Relaxed structures from a DFT study of the step Hf(NEtMe)4 → Hf(NEtMe)3* + NEtMe* on bare Si(100), with buckled dimers (p(2×2))

They can include metastable forms, forms that only their symmetry keeps from distorting, and reference structures, such as a clean host or a free molecule. Many lattices were held, and may come from another functional. Learned potentials proposed many of the starting structures, and made any amorphous part.

A slab (12 C, 48 H, 1 Hf, 4 N and 56 Si atoms), relaxed in r2SCAN+rVV10 with the first 32 atoms held:
121
Lattice="10.8715 0 0 0 10.8715 0 0 0 25" pbc="T T F"
H 0.814 0.798 4.757
H 6.227 0.815 4.75
H 1.92 1.904 4.757
H 7.338 1.927 4.75
H 3.515 3.532 4.757
H 8.969 3.509 4.75
H 4.622 4.638 4.757
H 10.08 4.62 4.75
H 6.25 6.233 4.757
H 0.791 6.251 4.75
H 7.356 7.339 4.757
H 1.903 7.362 4.75
H 3.533 8.945 4.75
H 8.951 8.968 4.757
H 4.644 10.056 4.75
H 10.057 10.074 4.757
Si 0 0 5.678
Si 5.436 0 5.678
Si 2.718 2.718 5.678
Si 8.154 2.718 5.678
Si 0 5.436 5.678
Si 5.436 5.436 5.678
Si 2.718 8.154 5.678
Si 8.154 8.154 5.678
Si 4.077 1.359 7.037
Si 9.513 1.359 7.037
Si 1.359 4.077 7.037
Si 6.795 4.077 7.037
Si 4.077 6.795 7.037
Si 9.513 6.795 7.037
Si 1.359 9.513 7.037
Si 6.795 9.513 7.037
Si 8.14 0.011 8.388
Si 5.476 2.682 8.388
Si 10.836 2.75 8.394
Si 2.716 5.448 8.395
Si 8.163 5.427 8.397
Si 0.043 8.108 8.382
Si 5.39 8.196 8.394
Si 2.732 10.859 8.396
Si 9.544 9.501 9.638
Si 1.361 1.382 9.665
Si 4.111 4.066 9.664
Si 6.774 6.82 9.661
Si 6.803 1.34 9.83
Si 9.496 4.089 9.835
Si 1.373 6.776 9.832
Si 4.05 9.524 9.854
Si 0.006 0.003 10.968
Si 2.714 2.746 10.981
Si 5.431 5.465 11.001
Si 8.165 8.169 10.955
Si 5.413 0.022 11.244
Si 8.146 2.71 11.23
Si 0.024 5.409 11.23
Si 2.685 8.159 11.259
Si 9.65 1.33 12.448
Si 9.521 6.917 12.44
Si 6.859 9.431 12.446
Si 4.052 1.518 12.502
Si 1.44 3.983 12.5
Si 6.615 4.019 12.502
Si 4.081 6.681 12.494
Si 1.168 9.506 12.529
Si 1.989 0.703 13.225
Si 7.515 6.033 13.167
Si 8.777 10.312 13.572
Si 5.868 7.645 13.68
Si 0.433 2.304 13.844
Si 3.267 4.852 13.762
Si 10.357 8.551 13.937
Si 4.964 3.155 13.962
H 1.902 7.013 14.504
H 6.613 0.972 14.553
H 7.996 1.974 15.008
H 4.896 10.413 15.111
C 7.409 1.091 15.291
N 8.273 10.762 15.313
N 2.857 5.383 15.369
C 1.897 6.472 15.459
H 0.87 6.08 15.573
H 7.409 4.995 15.725
Hf 7.151 8.842 15.678
H 9.889 1.056 16.004
H 10.147 10.187 16.068
C 4.716 10.393 16.197
C 9.409 0.102 16.26
H 6.943 1.266 16.263
H 3.51 3.647 16.339
H 3.711 9.973 16.322
H 4.707 0.566 16.542
C 2.824 4.482 16.506
H 3.249 7.79 16.483
H 1.554 8.335 16.481
C 2.209 7.462 16.57
H 1.816 4.068 16.674
C 7.286 5.05 16.814
H 6.024 6.781 16.815
N 8.005 7.465 16.849
N 5.735 9.602 16.874
H 6.452 4.397 17.084
H 9.772 6.318 17.074
C 6.995 6.481 17.249
H 9.987 8.059 17.156
H 8.194 4.658 17.278
H 3.139 4.996 17.425
C 9.311 7.247 17.431
H 2.067 7.031 17.565
C 8.994 0.083 17.722
H 8.262 0.858 17.958
H 8.572 9.987 18.014
H 9.876 0.259 18.344
H 6.863 6.519 18.344
C 5.64 9.621 18.324
H 9.246 7.195 18.53
H 3.477 9.435 18.54
H 4.354 7.904 18.626
H 6.527 9.12 18.728
H 5.686 10.669 18.669
C 4.393 8.961 18.899
H 4.403 9.036 19.99

A slab (12 C, 48 H, 1 Hf, 4 N and 56 Si atoms), relaxed in rev-vdW-DF2 with the first 32 atoms held:
121
Lattice="10.8715 0 0 0 10.8715 0 0 0 25" pbc="T T F"
H 0.814 0.798 4.757
H 6.227 0.815 4.75
H 1.92 1.904 4.757
H 7.338 1.927 4.75
H 3.515 3.532 4.757
H 8.969 3.509 4.75
H 4.622 4.638 4.757
H 10.08 4.62 4.75
H 6.25 6.233 4.757
H 0.791 6.251 4.75
H 7.356 7.339 4.757
H 1.903 7.362 4.75
H 3.533 8.945 4.75
H 8.951 8.968 4.757
H 4.644 10.056 4.75
H 10.057 10.074 4.757
Si 0 0 5.678
Si 5.436 0 5.678
Si 2.718 2.718 5.678
Si 8.154 2.718 5.678
Si 0 5.436 5.678
Si 5.436 5.436 5.678
Si 2.718 8.154 5.678
Si 8.154 8.154 5.678
Si 4.077 1.359 7.037
Si 9.513 1.359 7.037
Si 1.359 4.077 7.037
Si 6.795 4.077 7.037
Si 4.077 6.795 7.037
Si 9.513 6.795 7.037
Si 1.359 9.513 7.037
Si 6.795 9.513 7.037
Si 8.14 0.012 8.399
Si 5.476 2.683 8.399
Si 10.836 2.75 8.406
Si 2.714 5.449 8.405
Si 8.162 5.428 8.408
Si 0.043 8.109 8.394
Si 5.39 8.195 8.407
Si 2.732 10.858 8.406
Si 1.365 1.381 9.688
Si 4.11 4.068 9.685
Si 6.776 6.822 9.687
Si 9.546 9.505 9.662
Si 6.803 1.34 9.849
Si 9.494 4.09 9.853
Si 1.372 6.778 9.851
Si 4.049 9.523 9.874
Si 0.008 0.007 11.005
Si 2.714 2.748 11.012
Si 5.427 5.469 11.035
Si 8.166 8.174 10.99
Si 5.41 0.024 11.269
Si 8.143 2.713 11.257
Si 0.023 5.409 11.255
Si 2.68 8.163 11.289
Si 9.657 1.346 12.49
Si 4.055 1.519 12.543
Si 1.431 3.981 12.539
Si 6.603 4.011 12.538
Si 4.07 6.683 12.537
Si 9.526 6.917 12.479
Si 6.853 9.437 12.487
Si 1.162 9.499 12.579
Si 7.512 6.032 13.215
Si 1.981 0.71 13.274
Si 8.785 10.313 13.607
Si 5.856 7.656 13.735
Si 3.267 4.84 13.805
Si 0.417 2.329 13.935
Si 4.973 3.139 14.04
Si 10.358 8.534 14.016
H 1.866 6.989 14.549
H 6.627 0.993 14.608
H 8.03 1.996 15.059
H 4.9 10.425 15.165
C 7.433 1.109 15.349
N 2.847 5.369 15.426
N 8.29 10.771 15.37
C 1.874 6.451 15.517
H 0.842 6.044 15.641
H 7.51 4.967 15.727
Hf 7.173 8.837 15.724
H 9.951 1.05 16.015
H 10.166 10.163 16.123
C 9.443 0.108 16.303
H 6.968 1.294 16.33
C 4.725 10.401 16.26
H 3.534 3.631 16.392
H 3.71 9.981 16.392
H 3.224 7.8 16.519
H 1.509 8.325 16.538
H 4.721 0.581 16.616
C 2.826 4.459 16.562
C 2.183 7.455 16.622
H 1.817 4.018 16.724
C 7.329 5.005 16.818
H 6.03 6.723 16.787
N 8.006 7.44 16.906
N 5.75 9.601 16.929
H 6.483 4.333 17.038
H 9.794 6.31 17.163
H 8.225 4.613 17.324
C 6.997 6.431 17.257
H 9.978 8.068 17.276
H 3.128 4.975 17.494
C 9.303 7.234 17.521
H 2.058 7.023 17.628
C 9.049 0.143 17.775
H 8.346 0.96 18.003
H 8.59 10.067 18.104
H 9.954 0.304 18.383
H 6.823 6.455 18.356
C 5.669 9.618 18.386
H 9.208 7.164 18.626
H 3.495 9.457 18.641
H 4.361 7.901 18.694
H 5.724 10.674 18.735
H 6.564 9.108 18.783
C 4.42 8.963 18.978
H 4.452 9.028 20.078

A slab (12 C, 48 H, 1 Hf, 4 N and 56 Si atoms), relaxed in PBEsol with the first 32 atoms held:
121
Lattice="10.8715 0 0 0 10.8715 0 0 0 25" pbc="T T F"
H 0.814 0.798 4.757
H 6.227 0.815 4.75
H 1.92 1.904 4.757
H 7.338 1.927 4.75
H 3.515 3.532 4.757
H 8.969 3.509 4.75
H 4.622 4.638 4.757
H 10.08 4.62 4.75
H 6.25 6.233 4.757
H 0.791 6.251 4.75
H 7.356 7.339 4.757
H 1.903 7.362 4.75
H 3.533 8.945 4.75
H 8.951 8.968 4.757
H 4.644 10.056 4.75
H 10.057 10.074 4.757
Si 0 0 5.678
Si 5.436 0 5.678
Si 2.718 2.718 5.678
Si 8.154 2.718 5.678
Si 0 5.436 5.678
Si 5.436 5.436 5.678
Si 2.718 8.154 5.678
Si 8.154 8.154 5.678
Si 4.077 1.359 7.037
Si 9.513 1.359 7.037
Si 1.359 4.077 7.037
Si 6.795 4.077 7.037
Si 4.077 6.795 7.037
Si 9.513 6.795 7.037
Si 1.359 9.513 7.037
Si 6.795 9.513 7.037
Si 8.141 0.011 8.385
Si 5.48 2.679 8.387
Si 10.833 2.752 8.395
Si 2.717 5.446 8.393
Si 8.161 5.429 8.397
Si 0.048 8.103 8.38
Si 5.386 8.198 8.396
Si 2.734 10.857 8.396
Si 9.548 9.502 9.633
Si 1.367 1.386 9.665
Si 4.12 4.072 9.662
Si 6.775 6.826 9.664
Si 6.805 1.336 9.827
Si 9.491 4.092 9.833
Si 1.377 6.773 9.829
Si 4.047 9.524 9.858
Si 0.014 0 10.965
Si 2.724 2.748 10.979
Si 5.435 5.472 11.011
Si 8.17 8.175 10.957
Si 5.415 0.022 11.24
Si 8.137 2.714 11.224
Si 0.026 5.407 11.221
Si 2.678 8.157 11.26
Si 9.658 1.343 12.428
Si 9.525 6.916 12.432
Si 6.855 9.429 12.448
Si 4.062 1.521 12.498
Si 1.436 3.979 12.492
Si 6.592 4 12.506
Si 4.075 6.683 12.501
Si 1.147 9.484 12.533
Si 7.495 6.038 13.119
Si 1.972 0.707 13.151
Si 8.794 10.307 13.54
Si 5.868 7.647 13.686
Si 0.434 2.301 13.842
Si 3.269 4.84 13.757
Si 4.961 3.138 13.995
Si 10.347 8.53 13.966
H 6.644 0.99 14.521
H 1.909 7.01 14.506
H 8.052 1.994 14.96
H 4.984 10.387 15.105
C 7.457 1.106 15.26
N 8.311 10.78 15.287
N 2.842 5.361 15.372
C 1.898 6.457 15.469
H 7.572 5.063 15.59
H 0.854 6.076 15.573
Hf 7.236 8.836 15.638
H 9.987 1.046 15.892
H 10.172 10.155 16.029
C 9.461 0.116 16.205
H 6.992 1.298 16.242
C 4.817 10.37 16.204
H 3.535 3.627 16.321
H 3.801 9.948 16.339
H 4.809 0.556 16.547
C 2.793 4.431 16.479
H 3.244 7.801 16.49
H 1.519 8.296 16.528
H 1.793 3.954 16.588
H 6.133 6.827 16.644
C 2.207 7.434 16.588
C 7.393 5.088 16.685
N 8.114 7.493 16.828
H 6.542 4.419 16.895
N 5.838 9.582 16.869
H 9.852 6.317 17.147
C 7.086 6.505 17.138
H 8.289 4.68 17.183
H 10.092 8.073 17.191
H 3.039 4.934 17.435
C 9.385 7.272 17.463
H 2.096 6.979 17.587
C 9.074 0.179 17.67
H 8.378 1.006 17.887
H 8.602 10.11 18.011
H 6.871 6.521 18.231
H 9.979 0.339 18.28
C 5.755 9.586 18.317
H 9.28 7.246 18.57
H 4.403 7.905 18.606
H 3.582 9.485 18.557
H 6.64 9.051 18.709
H 5.84 10.637 18.679
C 4.493 8.964 18.897
H 4.517 9.02 19.999
